Relaxed structures: Im-3m Nb(110) on Cmc21 Si2N2O(110)

13 cells of Nb(110) on 4 of Si2N2O(110), with [3-3-1] along [1-12]; the film is strained by +3.0% and −1.5% in the plane and −0.7% along its normal. The learned potential PET-MAD placed the film on the substrate, for up to three pairs of terminations. DFT then relaxed up to 6 Å on each side of the interface, with the rest of the substrate held and the rest of the film rigid, and the same atoms of each slab alone.

The interface (N64Nb65O32Si64), relaxed in r2SCAN+rVV10:
225
Lattice="4.8488 5.2174 0 -9.6977 10.4348 0 0 0 43.2" pbc="T T F"
N 0.728 2.258 7.471
N -4.121 7.476 7.471
N 0.728 7.476 7.471
N -4.121 12.693 7.471
Si 2.231 2.621 7.887
Si -2.618 7.838 7.887
Si 2.231 7.838 7.887
Si -2.618 13.056 7.887
O -2.034 4.103 7.997
O 2.815 4.103 7.997
O -6.883 9.321 7.997
O -2.034 9.321 7.997
N -1.668 6.679 8.629
N 3.181 6.679 8.629
N -6.517 11.897 8.629
N -1.668 11.897 8.629
Si 0.028 1.683 8.871
Si -4.821 6.901 8.871
Si 0.028 6.901 8.871
Si -4.821 12.118 8.871
Si -2.423 5.224 9.15
Si 2.426 5.224 9.15
Si -7.272 10.442 9.15
Si -2.423 10.442 9.15
N -4.104 5.407 9.438
N 0.745 5.407 9.438
N -8.953 10.624 9.438
N -4.104 10.624 9.438
O 0.22 2.77 10.105
O -4.628 7.987 10.105
O 0.22 7.987 10.105
O -4.628 13.204 10.105
Si -0.003 4.314 10.556
N -1.681 4.71 10.614
N 3.168 4.71 10.614
Si -4.852 9.531 10.556
Si -0.003 9.531 10.556
N -6.53 9.927 10.614
N -1.681 9.927 10.614
Si -4.852 14.749 10.556
N -4.102 4.506 12.095
N 0.747 4.506 12.095
N -8.95 9.723 12.095
N -4.102 9.723 12.095
Si -2.429 4.879 12.158
Si 2.42 4.879 12.158
Si -7.277 10.097 12.158
Si -2.429 10.097 12.158
O -2.17 6.391 12.688
O 2.679 6.391 12.688
O -7.019 11.609 12.688
O -2.17 11.609 12.688
N -1.675 3.775 13.249
N 3.174 3.775 13.249
N -6.524 8.992 13.249
N -1.675 8.992 13.249
Si -0.001 4.005 13.565
Si -4.85 9.223 13.565
Si -0.001 9.223 13.565
Si -4.85 14.44 13.565
Si -2.425 7.545 13.803
Si 2.423 7.545 13.803
Si -7.274 12.763 13.803
Si -2.425 12.763 13.803
N 0.749 2.558 14.119
N -4.1 7.776 14.119
N 0.749 7.776 14.119
N -4.1 12.993 14.119
O -4.594 5.16 14.679
O 0.255 5.16 14.679
O -9.443 10.377 14.679
O -4.594 10.377 14.679
Si -0.001 1.455 15.215
Si -4.85 6.672 15.215
Si -0.001 6.672 15.215
Si -4.85 11.89 15.215
N -1.675 1.84 15.28
N -6.524 7.058 15.28
N -1.675 7.058 15.28
N -6.524 12.275 15.28
N 0.749 1.605 16.756
N -4.1 6.823 16.756
N 0.749 6.823 16.756
Si -2.425 7.208 16.822
Si 2.423 7.208 16.822
N -4.1 12.04 16.756
Si -7.274 12.426 16.822
Si -2.426 12.426 16.822
O -2.17 3.503 17.357
O 2.679 3.503 17.357
O -7.019 8.721 17.357
O -2.17 8.721 17.357
N -1.675 6.105 17.917
N 3.174 6.105 17.917
N -6.524 11.322 17.917
N -1.675 11.322 17.917
Si -0.001 1.118 18.233
Si -4.85 6.335 18.233
Si -0.001 6.335 18.233
Si -4.85 11.553 18.233
Si -2.426 4.658 18.471
Si 2.423 4.658 18.471
Si -7.274 9.875 18.471
Si -2.425 9.875 18.471
N -4.1 4.888 18.787
N 0.749 4.888 18.787
N -8.949 10.106 18.787
N -4.1 10.106 18.787
O 0.255 2.272 19.348
O -4.594 7.489 19.348
O 0.255 7.489 19.348
O -4.594 12.707 19.348
Si -0.001 3.788 19.87
N -1.672 4.197 19.949
Si -4.851 8.996 19.881
Si -0.006 9.008 19.876
N -6.533 9.319 19.931
Si -4.852 14.214 19.887
N 3.178 4.179 19.951
N -1.683 9.396 19.966
N 0.761 3.959 21.395
N -4.111 9.15 21.441
N 0.748 9.22 21.409
N -4.114 14.305 21.449
Si 2.436 4.306 21.502
Si -2.416 4.352 21.495
Si -7.285 9.473 21.473
Si -2.428 9.531 21.525
O -7.072 11.037 21.828
O -2.088 5.804 22.142
O 2.767 5.766 22.126
O -2.188 11.025 22.119
N -1.675 3.203 22.531
N -6.535 8.417 22.634
N -1.66 8.426 22.621
N -6.555 13.579 22.571
Si -0.008 3.421 22.83
Si -4.835 8.585 22.9
Si 0.025 8.642 22.853
Si -4.892 13.811 22.913
Si -7.335 12.107 23.019
Si 2.476 6.991 23.16
N 0.692 1.932 23.311
Si -2.354 6.966 23.261
N 0.778 7.18 23.312
Si -2.442 12.178 23.25
N -4.062 7.144 23.428
N -4.143 12.381 23.52
O 0.237 4.565 23.959
O -4.497 9.683 24.103
O 0.349 9.726 24.059
O -4.719 14.977 24.061
N -6.67 11.451 24.427
Si -0.006 0.908 24.529
Si 0.12 6.13 24.512
Si -4.815 6.085 24.591
Si -4.981 11.232 24.567
N 3.182 6.652 24.704
N -1.631 11.795 24.711
N -1.56 6.598 24.772
Nb -7.099 11.139 26.446
Nb -3.52 3.974 26.478
Nb 1.913 6.391 26.528
Nb -6.639 8.278 26.527
Nb -0.465 2.389 26.619
Nb -1.108 7.983 26.585
Nb -4.129 9.526 26.552
Nb -1.614 10.723 26.649
Nb -0.881 5.19 26.668
Nb 2.12 3.535 26.795
Nb -3.623 6.706 26.783
Nb -4.723 15.151 26.8
Nb -4.431 12.232 26.902
Nb 1.083 1.547 28.917
Nb -1.898 3.14 28.888
Nb 0.726 4.354 28.915
Nb 3.356 5.548 28.898
Nb -2.227 5.937 28.949
Nb 0.38 7.186 28.903
Nb -5.223 7.531 28.912
Nb -2.603 8.751 28.95
Nb -8.171 9.156 28.935
Nb -0.004 9.936 28.923
Nb -5.62 10.305 28.923
Nb -6.016 13.156 28.935
Nb -2.971 11.522 28.973
Nb -0.37 2.323 31.235
Nb 2.241 3.527 31.235
Nb -3.354 3.929 31.235
Nb -0.743 5.133 31.235
Nb 1.868 6.337 31.235
Nb -3.727 6.738 31.235
Nb -1.116 7.942 31.235
Nb -6.711 8.343 31.235
Nb -4.1 9.547 31.235
Nb -1.489 10.751 31.235
Nb -7.084 11.153 31.235
Nb -4.473 12.357 31.235
Nb -4.846 15.166 31.235
Nb 1.122 1.524 33.57
Nb -1.862 3.129 33.57
Nb 0.749 4.333 33.57
Nb 3.36 5.537 33.57
Nb -2.235 5.939 33.57
Nb 0.376 7.143 33.57
Nb -5.218 7.544 33.57
Nb -2.608 8.748 33.57
Nb -8.202 9.149 33.57
Nb 0.003 9.952 33.57
Nb -5.591 10.353 33.57
Nb -2.981 11.557 33.57
Nb -5.965 13.163 33.57
Nb -0.371 2.332 35.783
Nb 2.24 3.535 35.783
Nb -3.355 3.937 35.783
Nb -0.744 5.141 35.783
Nb 1.867 6.345 35.783
Nb -3.727 6.746 35.783
Nb -1.117 7.95 35.783
Nb -6.711 8.352 35.783
Nb -4.101 9.556 35.783
Nb -1.49 10.76 35.783
Nb -7.084 11.161 35.783
Nb -4.473 12.365 35.783
Nb -4.846 15.174 35.783

The strained slab of Im-3m Nb(110) alone (Nb65), relaxed in r2SCAN+rVV10:
65
Lattice="4.8488 5.2174 0 -9.6977 10.4348 0 0 0 22.4" pbc="T T F"
Nb -0.356 2.308 6.633
Nb 2.255 3.51 6.633
Nb -3.341 3.913 6.634
Nb -0.73 5.115 6.633
Nb 1.881 6.32 6.634
Nb -3.715 6.719 6.634
Nb -1.103 7.925 6.633
Nb -6.698 8.326 6.634
Nb -4.087 9.53 6.634
Nb -1.475 10.735 6.633
Nb -7.071 11.138 6.634
Nb -4.459 12.342 6.633
Nb -4.833 15.149 6.634
Nb 1.141 1.502 8.871
Nb -1.843 3.107 8.871
Nb 0.768 4.311 8.871
Nb 3.378 5.515 8.871
Nb -2.216 5.916 8.871
Nb 0.395 7.12 8.871
Nb -5.201 7.521 8.871
Nb -2.589 8.725 8.871
Nb -8.184 9.128 8.871
Nb 0.022 9.93 8.872
Nb -5.573 10.331 8.871
Nb -2.962 11.535 8.871
Nb -5.946 13.141 8.872
Nb -0.347 2.301 11.201
Nb 2.264 3.505 11.201
Nb -3.331 3.907 11.201
Nb -0.72 5.111 11.201
Nb 1.891 6.315 11.201
Nb -3.704 6.716 11.201
Nb -1.093 7.92 11.201
Nb -6.688 8.321 11.201
Nb -4.077 9.525 11.201
Nb -1.466 10.729 11.201
Nb -7.061 11.131 11.201
Nb -4.45 12.335 11.201
Nb -4.823 15.144 11.201
Nb 1.146 1.502 13.536
Nb -1.838 3.107 13.536
Nb 0.773 4.311 13.536
Nb 3.384 5.515 13.536
Nb -2.211 5.917 13.536
Nb 0.4 7.12 13.536
Nb -5.195 7.522 13.536
Nb -2.584 8.726 13.536
Nb -8.179 9.127 13.536
Nb 0.027 9.93 13.536
Nb -5.568 10.331 13.536
Nb -2.957 11.535 13.536
Nb -5.941 13.141 13.536
Nb -0.347 2.309 15.748
Nb 2.264 3.514 15.748
Nb -3.331 3.915 15.748
Nb -0.72 5.119 15.748
Nb 1.891 6.323 15.748
Nb -3.704 6.724 15.748
Nb -1.093 7.928 15.748
Nb -6.688 8.33 15.748
Nb -4.077 9.534 15.748
Nb -1.466 10.738 15.748
Nb -7.061 11.139 15.748
Nb -4.45 12.343 15.748
Nb -4.823 15.152 15.748
